Relaxed structures: Al0.125Ga0.875N/In0.25Ga0.75N on In0.125Ga0.875N(0001)

Each layer is strained to the substrate's lattice, and an alloy is one quasirandom cell.

Bulk Al0.125Ga0.875N, strained in its (0001) plane (Al0.125Ga0.875N), relaxed in r2SCAN+rVV10:
{"group": "Cm", "cell": {"a": 11.179, "b": 6.454, "c": 10.23, "beta": 90.0}, "sites": [["Al", "2a", 0.1669, 0, 0.1244], ["Al", "2a", 0.3328, 0, 0.3721], ["Ga", "2a", 0.1665, 0.5, 0.6235], ["Ga", "2a", 0.1666, 0.5, 0.1234], ["Ga", "2a", 0.1673, 0, 0.6226], ["Ga", "2a", 0.333, 0, 0.8746], ["Ga", "2a", 0.3335, 0.5, 0.3734], ["Ga", "2a", 0.3335, 0.5, 0.8735], ["Ga", "4b", 0.0834, 0.2493, 0.8745], ["Ga", "4b", 0.0836, 0.249, 0.3725], ["Ga", "4b", 0.4164, 0.2487, 0.6225], ["Ga", "4b", 0.4166, 0.2495, 0.1243], ["N", "2a", 0.1664, 0.5, 0.8149], ["N", "2a", 0.1667, 0.5, 0.314], ["N", "2a", 0.1669, 0, 0.8134], ["N", "2a", 0.1705, 0, 0.3105], ["N", "2a", 0.3295, 0, 0.0659], ["N", "2a", 0.3331, 0, 0.558], ["N", "2a", "1/3", 0.5, 0.5644], ["N", "2a", 0.3336, 0.5, 0.0645], ["N", "4b", 0.0834, 0.2497, 0.5635], ["N", "4b", 0.085, 0.244, 0.0664], ["N", "4b", 0.4149, 0.2445, 0.3158], ["N", "4b", 0.4167, 0.2492, 0.814]]}

A superlattice of the two layers (4 Al, 38 Ga, 6 In and 48 N atoms), relaxed in r2SCAN:
96
Lattice="6.454 0 0 -3.227 5.5893 0 0 0 31.4395" pbc="T T T"
N 1.575 0.938 0.633
N 4.863 0.938 0.628
N 3.219 3.726 0.575
N -0.008 3.684 0.786
Ga 3.22 1.861 1.227
Al -0.008 1.844 1.261
Ga -1.636 4.656 1.278
Ga 1.621 4.656 1.277
N -0.005 1.884 3.162
N 3.223 1.861 3.181
N -1.594 4.634 3.227
N 1.586 4.634 3.227
Ga 1.605 0.93 3.806
Ga 4.841 0.929 3.807
Al -0.004 3.71 3.782
Ga 3.223 3.718 3.826
N -0.001 3.718 5.687
N 1.613 0.93 5.756
N 4.839 0.93 5.756
N 3.226 3.719 5.772
Ga -0.001 1.868 6.363
Ga 3.226 1.855 6.384
Ga -1.603 4.651 6.362
Ga 1.601 4.651 6.362
N 0.003 1.865 8.314
N 3.23 1.857 8.337
N -1.603 4.658 8.32
N 1.609 4.658 8.32
Ga 4.851 0.931 8.95
Ga 3.23 3.73 8.93
Ga 1.609 0.932 8.95
Ga 0.003 3.721 8.952
N 1.577 0.954 10.913
N 4.888 0.954 10.911
N 0.006 3.685 10.907
N 3.232 3.735 10.877
Al 0.005 1.871 11.524
Ga 3.234 1.871 11.487
Ga -1.608 4.657 11.507
Ga 1.62 4.658 11.507
N 0.006 1.914 13.436
N 3.236 1.88 13.427
N -1.578 4.638 13.459
N 1.593 4.64 13.459
Ga 1.637 0.934 14.036
Ga 4.833 0.933 14.044
Al 0.009 3.747 14.049
Ga 3.234 3.729 14.078
N 0.012 3.845 15.937
N 1.725 0.892 15.969
N 4.75 0.891 15.983
N 3.236 3.724 16.045
Ga -1.597 4.679 16.635
In 0.015 1.872 16.667
Ga 3.233 1.856 16.688
Ga 1.618 4.675 16.65
N -1.681 4.726 18.586
N 1.701 4.716 18.614
N 3.229 1.859 18.69
N 0.02 1.777 18.769
Ga 4.861 0.931 19.331
Ga 3.251 3.753 19.268
Ga 1.61 0.912 19.363
In -0.005 3.758 19.415
N 3.34 3.792 21.217
N 1.529 0.868 21.348
N 4.94 0.979 21.271
N -0.085 3.675 21.539
Ga -0.003 1.834 22.076
In 3.235 1.879 22.052
Ga -1.638 4.659 22.079
In 1.664 4.665 22.119
N -0.014 1.844 24.096
N -1.646 4.651 24.072
N 3.22 1.872 24.193
N 1.62 4.649 24.245
Ga 1.611 0.913 24.744
Ga -0.029 3.728 24.741
Ga 4.821 0.93 24.789
Ga 3.233 3.72 24.823
N 1.701 0.875 26.688
N 4.733 0.888 26.719
N -0.023 3.833 26.707
N 3.223 3.715 26.783
Ga 3.213 1.846 27.413
In -0.003 1.853 27.416
Ga -1.63 4.673 27.391
Ga 1.603 4.67 27.371
N -1.717 4.723 29.346
N 1.695 4.719 29.334
N 3.214 1.856 29.414
N -0.009 1.76 29.521
Ga 3.215 3.738 30.028
Ga 1.606 0.92 30.098
Ga 4.826 0.918 30.089
In -0.01 3.761 30.107

A superlattice of the two layers (3 Al, 38 Ga, 7 In and 48 N atoms), relaxed in r2SCAN:
96
Lattice="6.454 0 0 -3.227 5.5893 0 0 0 31.4395" pbc="T T T"
N -0.013 1.88 0.619
N -1.604 4.628 0.631
N 3.219 1.856 0.745
N 1.576 4.628 0.797
Ga 1.589 0.913 1.276
Ga 4.843 0.929 1.316
Al -0.025 3.705 1.257
Ga 3.23 3.721 1.328
N 1.597 0.918 3.228
N -0.024 3.709 3.162
N 4.836 0.927 3.253
N 3.224 3.718 3.264
Ga -0.008 1.863 3.846
Ga 1.588 4.642 3.83
Ga 3.214 1.849 3.853
Ga -1.613 4.646 3.852
N -0.004 1.862 5.788
N 3.218 1.853 5.804
N -1.613 4.654 5.799
N 1.599 4.651 5.785
Ga 1.602 0.927 6.419
Ga 4.84 0.925 6.409
Ga -0.005 3.718 6.418
Ga 3.219 3.724 6.399
N 3.224 3.73 8.346
N 1.571 0.949 8.372
N 4.879 0.949 8.365
N -0.001 3.683 8.365
Ga 3.227 1.862 8.947
Al -0.002 1.866 8.966
Ga -1.612 4.654 8.967
Ga 1.608 4.656 8.968
N 0 1.91 10.861
N 3.231 1.867 10.883
N -1.575 4.638 10.917
N 1.579 4.64 10.918
Ga 1.614 0.941 11.485
Ga 4.844 0.94 11.496
Al 0.003 3.723 11.502
Ga 3.228 3.725 11.506
N 1.625 0.944 13.425
N 4.841 0.943 13.441
N 0.008 3.728 13.402
N 3.232 3.721 13.447
Ga 0.011 1.861 14.036
Ga -1.61 4.672 14.032
Ga 1.624 4.667 14.049
Ga 3.228 1.864 14.084
N 0.018 1.77 15.964
N -1.683 4.723 15.959
N 1.7 4.711 15.988
N 3.226 1.862 16.056
Ga 4.876 0.941 16.637
Ga 3.251 3.753 16.628
Ga 1.593 0.922 16.672
In -0.007 3.723 16.721
N 4.961 0.998 18.572
N 3.343 3.797 18.557
N 1.522 0.882 18.653
N -0.08 3.679 18.844
Ga 0.003 1.846 19.401
In 3.241 1.876 19.352
Ga -1.631 4.67 19.384
In 1.663 4.682 19.415
N -0.003 1.853 21.404
N -1.634 4.661 21.368
N 3.234 1.878 21.488
N 1.631 4.66 21.538
Ga 1.626 0.921 22.036
Ga -0.016 3.74 22.031
Ga 4.831 0.937 22.089
Ga 3.243 3.728 22.113
N 1.717 0.881 23.969
N 4.745 0.894 24.016
N -0.008 3.841 23.986
N 3.234 3.721 24.069
In 0.016 1.863 24.685
Ga 3.222 1.851 24.702
Ga -1.612 4.679 24.663
Ga 1.613 4.672 24.659
N -1.693 4.728 26.603
N 1.697 4.713 26.62
N 3.218 1.856 26.7
N 0.015 1.772 26.78
Ga 4.854 0.928 27.332
Ga 3.242 3.75 27.28
Ga 1.603 0.91 27.376
In -0.012 3.756 27.406
N 3.337 3.787 29.227
N 4.936 0.975 29.266
N 1.524 0.861 29.35
N -0.089 3.673 29.522
In 3.23 1.869 30.047
Ga -0.007 1.834 30.061
Ga -1.635 4.654 30.078
In 1.655 4.662 30.108
